Relaxed structures from a DFT study of Si on Ag's site at the intrinsic stacking fault on (111) in Ag (Fm-3m)

They can include metastable forms, forms that only their symmetry keeps from distorting, and reference structures, such as a clean host or a free molecule. Many lattices were held, and may come from another functional. Learned potentials proposed many of the starting structures, and made any amorphous part.

A periodic cell with the fault and a point defect at one site (131 Ag and 1 Si atoms), relaxed in r2SCAN:
132
Lattice="8.7106 -5.0291 0 0 10.0582 0 0 0 26.1051" pbc="T T T"
Ag 5.808 -3.353 2.362
Ag 1.452 -0.839 2.358
Ag 4.356 -0.838 2.362
Ag 7.26 -0.838 2.362
Ag 0 1.677 2.358
Ag 2.904 1.677 2.358
Ag 5.807 1.676 2.362
Ag 1.452 4.191 2.362
Ag 4.355 4.191 2.362
Ag 7.258 4.191 2.362
Ag 0 6.706 2.362
Ag 2.904 6.706 2.362
Ag 7.261 -4.191 4.736
Ag 2.903 -1.675 4.736
Ag 5.81 -1.678 4.738
Ag 1.452 0.838 4.731
Ag 4.354 0.838 4.736
Ag 7.259 0.838 4.733
Ag 0.001 3.351 4.736
Ag 2.903 3.351 4.736
Ag 5.804 3.351 4.738
Ag 1.452 5.871 4.738
Ag 4.355 5.867 4.733
Ag 0.001 8.383 4.736
Ag 7.266 -2.519 7.118
Ag 0.002 0.001 7.115
Ag 2.902 0.001 7.115
Ag 5.811 -0.001 7.103
Ag 8.71 0.004 7.103
Ag 1.452 2.513 7.115
Ag 4.348 2.51 7.118
Ag 7.256 2.512 7.103
Ag 2.905 5.033 7.103
Ag 5.803 5.028 7.103
Ag 4.358 7.541 7.103
Ag 1.452 7.552 7.118
Ag 1.452 -0.819 9.507
Ag 4.371 -0.847 9.467
Ag 7.267 -0.841 9.477
Ag 0.016 1.667 9.507
Ag 2.887 1.667 9.507
Ag 5.801 1.67 9.477
Ag 8.709 1.685 9.477
Ag 1.452 4.209 9.467
Ag 4.347 4.189 9.477
Ag 7.243 4.182 9.467
Ag 2.906 6.714 9.477
Ag 5.813 6.699 9.477
Ag 7.285 -4.195 11.852
Ag 2.894 -1.651 11.852
Ag 5.811 -1.678 11.851
Si 1.452 0.838 11.854
Ag 4.329 0.834 11.852
Ag 7.259 0.838 11.85
Ag 0.017 3.332 11.852
Ag 2.887 3.332 11.852
Ag 5.804 3.351 11.851
Ag 1.452 5.871 11.851
Ag 4.355 5.867 11.85
Ag 0.009 8.407 11.852
Ag 5.812 -3.356 14.228
Ag 1.452 -0.821 14.202
Ag 4.369 -0.846 14.239
Ag 7.264 -0.841 14.228
Ag 0.014 1.668 14.202
Ag 2.889 1.668 14.202
Ag 5.802 1.673 14.228
Ag 1.452 4.207 14.239
Ag 4.35 4.188 14.228
Ag 7.245 4.183 14.239
Ag 0 6.712 14.228
Ag 2.904 6.712 14.228
Ag 7.263 -4.189 16.596
Ag 2.9 -1.674 16.596
Ag 5.809 -1.678 16.607
Ag 1.452 0.838 16.597
Ag 4.351 0.84 16.596
Ag 7.259 0.838 16.605
Ag 0 3.348 16.596
Ag 2.903 3.348 16.596
Ag 5.805 3.351 16.607
Ag 1.452 5.87 16.607
Ag 4.355 5.867 16.605
Ag 0.004 8.384 16.596
Ag 4.353 -2.514 18.973
Ag 7.26 -2.515 18.973
Ag 0.001 0 18.974
Ag 2.903 0 18.974
Ag 5.805 0.002 18.973
Ag 1.452 2.514 18.974
Ag 4.354 2.514 18.973
Ag 7.261 2.515 18.973
Ag -0.001 5.027 18.973
Ag 2.904 5.027 18.973
Ag 5.809 5.031 18.973
Ag 1.452 7.545 18.973
Ag 5.807 -3.353 21.345
Ag 1.452 -0.838 21.35
Ag 4.355 -0.838 21.347
Ag 7.259 -0.838 21.345
Ag 0 1.676 21.35
Ag 2.903 1.676 21.35
Ag 5.807 1.676 21.345
Ag 1.452 4.19 21.347
Ag 4.355 4.191 21.345
Ag 7.26 4.191 21.347
Ag 0 6.706 21.345
Ag 2.904 6.706 21.345
Ag 7.259 -4.191 23.72
Ag 2.904 -1.677 23.72
Ag 5.807 -1.676 23.719
Ag 1.452 0.838 23.721
Ag 4.356 0.838 23.72
Ag 7.259 0.838 23.718
Ag 0 3.353 23.72
Ag 2.904 3.353 23.72
Ag 5.807 3.353 23.719
Ag 1.452 5.867 23.719
Ag 4.355 5.867 23.718
Ag 0 8.381 23.72
Ag 4.355 -2.514 26.093
Ag 7.259 -2.514 26.093
Ag 0 0 26.092
Ag 2.904 0 26.092
Ag 5.807 0 26.093
Ag 1.452 2.515 26.092
Ag 4.355 2.515 26.093
Ag 7.259 2.515 26.093
Ag 0 5.029 26.093
Ag 2.904 5.029 26.093
Ag 5.807 5.029 26.093
Ag 1.452 7.544 26.093

A periodic cell with the fault and a point defect at one site (131 Ag and 1 Si atoms), relaxed in r2SCAN:
132
Lattice="8.7106 -5.0291 0 0 10.0582 0 0 0 26.1051" pbc="T T T"
Ag 5.807 -3.353 2.362
Ag 1.452 -0.837 2.363
Ag 4.355 -0.837 2.363
Ag 7.261 -0.839 2.366
Ag 0.001 1.676 2.363
Ag 2.904 1.676 2.356
Ag 5.806 1.676 2.363
Ag 1.452 4.19 2.363
Ag 4.355 4.19 2.363
Ag 7.257 4.19 2.366
Ag 0 6.705 2.362
Ag 2.904 6.708 2.366
Ag 2.904 -1.668 4.743
Ag 5.81 -1.679 4.732
Ag 1.454 0.839 4.738
Ag 4.353 0.839 4.738
Ag 7.263 0.838 4.732
Ag 0.007 3.349 4.743
Ag 5.8 3.349 4.743
Ag 8.708 3.35 4.732
Ag 2.904 3.35 4.738
Ag 1.45 5.871 4.732
Ag 4.357 5.871 4.732
Ag 7.255 5.867 4.732
Ag 4.357 -2.506 7.107
Ag 7.265 -2.52 7.107
Ag 2.904 0.018 7.129
Ag 5.822 -0.008 7.092
Ag 1.467 2.506 7.129
Ag 4.34 2.506 7.129
Ag 7.252 2.509 7.107
Ag 0.008 5.026 7.107
Ag 2.904 5.046 7.092
Ag 5.799 5.026 7.107
Ag 8.696 5.021 7.092
Ag 1.45 7.552 7.107
Ag 5.807 -3.353 9.475
Ag 1.465 -0.815 9.475
Ag 4.342 -0.815 9.475
Ag 7.259 -0.838 9.475
Ag 0.027 1.676 9.475
Si 2.904 1.676 9.477
Ag 5.78 1.676 9.475
Ag 1.465 4.168 9.475
Ag 4.342 4.168 9.475
Ag 7.259 4.191 9.475
Ag 0 6.705 9.475
Ag 2.904 6.706 9.475
Ag 7.265 -4.187 11.848
Ag 5.801 -1.673 11.848
Ag 1.467 0.847 11.827
Ag 4.34 0.847 11.827
Ag 7.253 0.842 11.848
Ag 2.904 3.335 11.827
Ag 1.452 5.86 11.848
Ag 4.355 5.86 11.848
Ag 0.006 8.385 11.848
Ag 8.697 -1.668 11.861
Ag 5.821 3.361 11.861
Ag 2.904 8.366 11.861
Ag 5.807 -3.353 14.228
Ag 1.452 -0.834 14.221
Ag 4.356 -0.834 14.221
Ag 7.257 -0.837 14.232
Ag 0.004 1.674 14.221
Ag 2.904 1.676 14.226
Ag 5.803 1.674 14.221
Ag 1.456 4.189 14.221
Ag 4.351 4.189 14.221
Ag 7.261 4.192 14.232
Ag 0 6.705 14.228
Ag 2.904 6.703 14.232
Ag 7.26 -4.189 16.602
Ag 2.904 -1.675 16.599
Ag 5.805 -1.676 16.602
Ag 1.452 0.838 16.603
Ag 4.355 0.838 16.603
Ag 7.258 0.84 16.602
Ag 0.001 3.352 16.599
Ag 2.904 3.353 16.603
Ag 5.806 3.352 16.599
Ag 1.451 5.865 16.602
Ag 4.356 5.865 16.602
Ag 0.002 8.382 16.602
Ag 4.355 -2.514 18.974
Ag 7.259 -2.515 18.974
Ag 0.001 0.001 18.976
Ag 2.904 0 18.978
Ag 5.806 0.001 18.976
Ag 1.451 2.515 18.978
Ag 4.356 2.515 18.978
Ag 7.259 2.514 18.974
Ag 0 5.029 18.974
Ag 2.904 5.028 18.976
Ag 5.807 5.029 18.974
Ag 1.452 7.544 18.974
Ag 5.807 -3.353 21.346
Ag 1.452 -0.838 21.349
Ag 4.355 -0.838 21.349
Ag 7.259 -0.838 21.348
Ag 0 1.676 21.349
Ag 2.904 1.676 21.35
Ag 5.807 1.676 21.349
Ag 1.452 4.191 21.349
Ag 4.355 4.191 21.349
Ag 7.259 4.191 21.348
Ag 0 6.705 21.346
Ag 2.904 6.706 21.348
Ag 7.259 -4.19 23.721
Ag 2.904 -1.677 23.722
Ag 5.807 -1.676 23.721
Ag 1.451 0.838 23.722
Ag 4.356 0.838 23.722
Ag 7.259 0.839 23.721
Ag 0 3.353 23.722
Ag 2.904 3.353 23.722
Ag 5.807 3.353 23.722
Ag 1.451 5.867 23.721
Ag 4.356 5.867 23.721
Ag 0.001 8.382 23.721
Ag 4.355 -2.514 26.096
Ag 7.259 -2.515 26.096
Ag 0 0 26.095
Ag 2.904 -0.001 26.092
Ag 5.807 0 26.095
Ag 1.451 2.515 26.092
Ag 4.356 2.515 26.092
Ag 7.259 2.514 26.096
Ag 0 5.029 26.096
Ag 2.904 5.029 26.095
Ag 5.807 5.029 26.096
Ag 1.452 7.544 26.096

A periodic cell with the fault and a point defect at one site (131 Ag and 1 Si atoms), relaxed in r2SCAN:
132
Lattice="8.7106 -5.0291 0 0 10.0582 0 0 0 26.1051" pbc="T T T"
Ag 5.814 -3.357 2.371
Ag 1.45 -0.837 2.365
Ag 4.359 -0.839 2.359
Ag 7.257 -0.835 2.359
Ag 0 1.674 2.365
Ag 2.897 1.672 2.371
Ag 5.805 1.673 2.359
Ag 1.453 4.194 2.359
Ag 4.352 4.19 2.359
Ag 7.261 4.192 2.365
Ag 0 6.714 2.371
Ag 2.906 6.703 2.359
Ag 2.917 -1.684 4.72
Ag 5.815 -1.679 4.734
Ag 4.349 0.833 4.734
Ag 7.257 0.846 4.734
Ag 2.896 3.35 4.734
Ag 5.793 3.345 4.72
Ag 0 3.368 4.72
Ag 1.453 5.876 4.734
Ag 4.362 5.862 4.734
Ag 7.274 -4.2 4.755
Ag 1.437 0.829 4.755
Ag 0 8.399 4.755
Ag 4.355 -2.515 7.103
Ag 7.272 -2.537 7.103
Si 0 0 7.103
Ag 2.878 0 7.103
Ag 5.807 0 7.103
Ag 1.439 2.492 7.103
Ag 4.355 2.515 7.103
Ag 7.272 2.537 7.103
Ag 0 5.029 7.103
Ag 2.904 5.029 7.103
Ag 5.833 5.029 7.103
Ag 1.439 7.566 7.103
Ag 5.793 -3.345 9.486
Ag 1.437 -0.83 9.452
Ag 4.349 -0.833 9.472
Ag 7.258 -0.846 9.472
Ag 0 1.659 9.452
Ag 2.917 1.684 9.486
Ag 5.815 1.679 9.472
Ag 1.453 4.183 9.472
Ag 4.362 4.196 9.472
Ag 7.274 4.2 9.452
Ag 0 6.69 9.486
Ag 2.896 6.708 9.472
Ag 7.26 -4.192 11.844
Ag 2.897 -1.673 11.84
Ag 1.45 0.837 11.844
Ag 0 3.345 11.84
Ag 5.813 3.356 11.84
Ag 0 8.384 11.844
Ag 5.805 -1.673 11.85
Ag 4.359 0.839 11.85
Ag 7.257 0.835 11.85
Ag 2.906 3.356 11.85
Ag 1.453 5.864 11.85
Ag 4.352 5.868 11.85
Ag 5.809 -3.354 14.227
Ag 1.452 -0.838 14.228
Ag 4.354 -0.838 14.227
Ag 7.259 -0.84 14.227
Ag 0 1.676 14.228
Ag 2.902 1.675 14.227
Ag 5.808 1.677 14.227
Ag 1.451 4.19 14.227
Ag 4.357 4.191 14.227
Ag 7.259 4.191 14.228
Ag 0 6.707 14.227
Ag 2.903 6.707 14.227
Ag 7.259 -4.191 16.607
Ag 2.903 -1.676 16.604
Ag 5.808 -1.676 16.602
Ag 1.452 0.838 16.607
Ag 4.355 0.838 16.602
Ag 7.259 0.838 16.602
Ag 0 3.352 16.604
Ag 2.903 3.353 16.602
Ag 5.808 3.353 16.604
Ag 1.452 5.868 16.602
Ag 4.355 5.867 16.602
Ag 0 8.382 16.607
Ag 4.355 -2.515 18.976
Ag 7.259 -2.514 18.978
Ag 0 0 18.978
Ag 2.904 0 18.978
Ag 5.807 0 18.975
Ag 1.452 2.515 18.978
Ag 4.355 2.514 18.976
Ag 7.259 2.515 18.978
Ag 0 5.029 18.976
Ag 2.904 5.029 18.975
Ag 5.807 5.029 18.978
Ag 1.452 7.544 18.978
Ag 5.807 -3.353 21.35
Ag 1.452 -0.838 21.35
Ag 4.355 -0.838 21.35
Ag 7.258 -0.839 21.35
Ag 0 1.677 21.35
Ag 2.904 1.676 21.35
Ag 5.808 1.676 21.35
Ag 1.452 4.191 21.35
Ag 4.355 4.191 21.35
Ag 7.258 4.191 21.35
Ag 0 6.705 21.35
Ag 2.903 6.705 21.35
Ag 7.258 -4.19 23.72
Ag 2.904 -1.676 23.723
Ag 5.807 -1.676 23.724
Ag 1.453 0.839 23.72
Ag 4.355 0.838 23.724
Ag 7.259 0.838 23.724
Ag 0 3.353 23.723
Ag 2.903 3.353 23.724
Ag 5.807 3.353 23.723
Ag 1.452 5.868 23.724
Ag 4.355 5.867 23.724
Ag 0 8.381 23.72
Ag 4.357 -2.516 26.099
Ag 7.259 -2.515 26.096
Ag 0 0 26.09
Ag 2.903 0 26.096
Ag 5.807 0 26.095
Ag 1.451 2.514 26.096
Ag 4.353 2.513 26.099
Ag 7.259 2.515 26.096
Ag 0 5.031 26.099
Ag 2.904 5.029 26.095
Ag 5.808 5.029 26.096
Ag 1.451 7.544 26.096

A periodic cell with the fault and a point defect at one site (131 Ag and 1 Si atoms), relaxed in r2SCAN:
132
Lattice="8.7106 -5.0291 0 0 10.0582 0 0 0 26.1051" pbc="T T T"
Ag 2.904 0.018 0.012
Ag 1.467 2.505 0.012
Ag 4.34 2.505 0.012
Ag 5.807 -3.353 2.359
Ag 1.465 -0.815 2.359
Ag 4.342 -0.815 2.359
Ag 7.259 -0.838 2.359
Ag 0.027 1.676 2.359
Si 2.904 1.676 2.36
Ag 5.78 1.676 2.359
Ag 1.465 4.168 2.359
Ag 4.342 4.168 2.359
Ag 7.259 4.191 2.359
Ag 0 6.705 2.359
Ag 2.904 6.706 2.359
Ag 7.265 -4.185 4.727
Ag 5.799 -1.673 4.727
Ag 8.696 -1.668 4.742
Ag 1.467 0.847 4.706
Ag 4.34 0.847 4.706
Ag 7.252 0.844 4.727
Ag 2.904 3.335 4.706
Ag 5.821 3.361 4.742
Ag 1.45 5.859 4.727
Ag 4.357 5.859 4.727
Ag 0.008 8.385 4.727
Ag 2.904 8.365 4.742
Ag 7.255 -2.514 7.102
Ag 0.007 0.004 7.091
Ag 2.904 0.002 7.096
Ag 5.8 0.004 7.091
Ag 8.708 0.003 7.102
Ag 1.454 2.514 7.096
Ag 4.354 2.514 7.096
Ag 7.263 2.515 7.102
Ag 2.904 5.021 7.091
Ag 5.809 5.032 7.102
Ag 1.45 7.54 7.102
Ag 4.357 7.54 7.102
Ag 5.807 -3.353 9.472
Ag 1.452 -0.837 9.471
Ag 4.355 -0.837 9.471
Ag 7.257 -0.837 9.469
Ag 0.001 1.676 9.471
Ag 2.904 1.676 9.478
Ag 5.806 1.676 9.471
Ag 1.452 4.19 9.471
Ag 4.355 4.19 9.471
Ag 7.261 4.192 9.469
Ag 0 6.705 9.472
Ag 2.904 6.703 9.469
Ag 7.259 -4.19 11.847
Ag 2.904 -1.677 11.849
Ag 5.806 -1.676 11.847
Ag 7.258 0.839 11.847
Ag 0 3.353 11.849
Ag 5.807 3.353 11.849
Ag 1.452 5.866 11.847
Ag 4.355 5.866 11.847
Ag 0.001 8.382 11.847
Ag 1.451 0.838 11.851
Ag 4.356 0.838 11.851
Ag 2.904 3.354 11.851
Ag 5.807 -3.353 14.228
Ag 1.452 -0.838 14.23
Ag 4.355 -0.838 14.23
Ag 7.259 -0.838 14.23
Ag 0 1.677 14.23
Ag 2.904 1.676 14.23
Ag 5.807 1.677 14.23
Ag 1.452 4.191 14.23
Ag 4.356 4.191 14.23
Ag 7.259 4.191 14.23
Ag 0 6.705 14.228
Ag 2.904 6.705 14.23
Ag 7.259 -4.19 16.607
Ag 2.904 -1.676 16.607
Ag 5.806 -1.676 16.607
Ag 1.452 0.838 16.606
Ag 4.356 0.838 16.606
Ag 7.259 0.839 16.607
Ag 0 3.353 16.607
Ag 2.904 3.353 16.606
Ag 5.807 3.353 16.607
Ag 1.451 5.867 16.607
Ag 4.356 5.867 16.607
Ag 0.001 8.382 16.607
Ag 4.355 -2.514 18.981
Ag 7.259 -2.515 18.981
Ag 0 0 18.98
Ag 2.904 -0.001 18.977
Ag 5.807 0 18.98
Ag 1.451 2.515 18.977
Ag 4.356 2.515 18.977
Ag 7.259 2.514 18.981
Ag 0 5.029 18.981
Ag 2.904 5.029 18.98
Ag 5.807 5.029 18.981
Ag 1.452 7.544 18.981
Ag 2.904 1.676 21.347
Ag 5.807 -3.353 21.352
Ag 1.452 -0.837 21.354
Ag 4.355 -0.837 21.354
Ag 7.261 -0.839 21.356
Ag 0.001 1.676 21.354
Ag 5.806 1.676 21.354
Ag 1.452 4.19 21.354
Ag 4.355 4.19 21.354
Ag 7.257 4.19 21.356
Ag 0 6.705 21.352
Ag 2.904 6.708 21.356
Ag 2.904 -1.668 23.733
Ag 5.809 -1.679 23.722
Ag 1.454 0.839 23.728
Ag 4.354 0.839 23.728
Ag 7.263 0.838 23.722
Ag 0.007 3.349 23.733
Ag 5.8 3.349 23.733
Ag 8.708 3.35 23.722
Ag 2.904 3.351 23.728
Ag 1.45 5.871 23.722
Ag 4.357 5.871 23.722
Ag 7.255 5.867 23.722
Ag 4.357 -2.506 26.096
Ag 7.266 -2.52 26.096
Ag 5.822 -0.008 26.081
Ag 7.252 2.509 26.096
Ag 0.008 5.026 26.096
Ag 2.904 5.046 26.081
Ag 5.799 5.026 26.096
Ag 8.696 5.021 26.081
Ag 1.45 7.552 26.096

A periodic cell with the fault and a point defect at one site (131 Ag and 1 Si atoms), relaxed in r2SCAN:
132
Lattice="8.7106 -5.0291 0 0 10.0582 0 0 0 26.1051" pbc="T T T"
Ag 1.436 -0.829 2.334
Ag 0 1.658 2.334
Ag 7.275 4.2 2.334
Ag 5.792 -3.344 2.37
Ag 4.348 -0.832 2.355
Ag 7.257 -0.847 2.355
Ag 2.918 1.685 2.37
Ag 5.816 1.679 2.355
Ag 1.453 4.182 2.355
Ag 4.362 4.197 2.355
Ag 0 6.688 2.37
Ag 2.895 6.709 2.355
Ag 7.261 -4.192 4.723
Ag 2.896 -1.672 4.718
Ag 5.805 -1.673 4.73
Ag 1.45 0.837 4.723
Ag 4.359 0.839 4.73
Ag 7.257 0.835 4.73
Ag 0 3.344 4.718
Ag 2.906 3.356 4.73
Ag 5.814 3.357 4.718
Ag 1.453 5.864 4.73
Ag 4.351 5.868 4.73
Ag 0 8.384 4.723
Ag 4.353 -2.513 7.096
Ag 7.259 -2.515 7.098
Ag 0 0 7.105
Ag 2.903 0 7.098
Ag 5.807 0 7.1
Ag 1.451 2.514 7.098
Ag 4.357 2.516 7.096
Ag 7.259 2.515 7.098
Ag 0 5.027 7.096
Ag 2.904 5.029 7.1
Ag 5.808 5.029 7.098
Ag 1.451 7.544 7.098
Ag 5.807 -3.353 9.472
Ag 1.453 -0.839 9.475
Ag 4.355 -0.838 9.471
Ag 7.259 -0.839 9.471
Ag 0 1.678 9.475
Ag 2.904 1.676 9.472
Ag 5.808 1.676 9.471
Ag 1.452 4.19 9.471
Ag 4.356 4.191 9.471
Ag 7.258 4.19 9.475
Ag 0 6.705 9.472
Ag 2.903 6.706 9.471
Ag 5.807 -1.676 11.849
Ag 4.355 0.838 11.849
Ag 7.259 0.838 11.849
Ag 2.903 3.353 11.849
Ag 1.452 5.868 11.849
Ag 4.355 5.867 11.849
Ag 7.258 -4.191 11.85
Ag 2.903 -1.676 11.85
Ag 1.452 0.838 11.85
Ag 0 3.352 11.85
Ag 5.807 3.353 11.85
Ag 0 8.381 11.85
Ag 5.807 -3.353 14.23
Ag 1.452 -0.838 14.231
Ag 4.355 -0.838 14.231
Ag 7.259 -0.838 14.231
Ag 0 1.677 14.231
Ag 2.903 1.676 14.23
Ag 5.807 1.676 14.231
Ag 1.452 4.191 14.231
Ag 4.355 4.191 14.231
Ag 7.258 4.191 14.231
Ag 0 6.706 14.23
Ag 2.903 6.705 14.231
Ag 7.258 -4.19 16.605
Ag 2.904 -1.676 16.609
Ag 5.808 -1.676 16.609
Ag 1.453 0.839 16.605
Ag 4.355 0.838 16.609
Ag 7.259 0.839 16.609
Ag 0 3.353 16.609
Ag 2.903 3.353 16.609
Ag 5.807 3.353 16.609
Ag 1.452 5.868 16.609
Ag 4.356 5.867 16.609
Ag 0 8.381 16.605
Ag 4.357 -2.516 18.985
Ag 7.259 -2.515 18.982
Ag 0 0 18.975
Ag 2.903 0 18.982
Ag 5.807 0 18.981
Ag 1.451 2.514 18.982
Ag 4.353 2.513 18.985
Ag 7.259 2.515 18.982
Ag 0 5.032 18.985
Ag 2.904 5.029 18.981
Ag 5.808 5.029 18.982
Ag 1.451 7.544 18.982
Ag 5.814 -3.357 21.363
Ag 1.45 -0.837 21.357
Ag 4.359 -0.839 21.351
Ag 7.257 -0.835 21.351
Ag 0 1.674 21.357
Ag 2.896 1.672 21.363
Ag 5.805 1.673 21.351
Ag 1.453 4.195 21.351
Ag 4.351 4.19 21.351
Ag 7.261 4.192 21.357
Ag 0 6.714 21.363
Ag 2.906 6.702 21.351
Ag 7.275 -4.2 23.747
Ag 2.918 -1.685 23.71
Ag 5.816 -1.679 23.725
Ag 1.436 0.829 23.747
Ag 4.348 0.832 23.725
Ag 7.257 0.847 23.725
Ag 2.895 3.35 23.725
Ag 5.792 3.344 23.71
Ag 0 3.37 23.71
Ag 1.453 5.876 23.725
Ag 4.362 5.861 23.725
Ag 0 8.4 23.747
Ag 4.355 -2.515 26.093
Ag 7.273 -2.538 26.093
Si 0 0 26.093
Ag 2.876 0 26.093
Ag 5.807 0 26.093
Ag 1.438 2.491 26.093
Ag 4.355 2.515 26.093
Ag 7.273 2.538 26.093
Ag 0 5.029 26.093
Ag 2.904 5.029 26.093
Ag 5.834 5.029 26.093
Ag 1.438 7.567 26.093
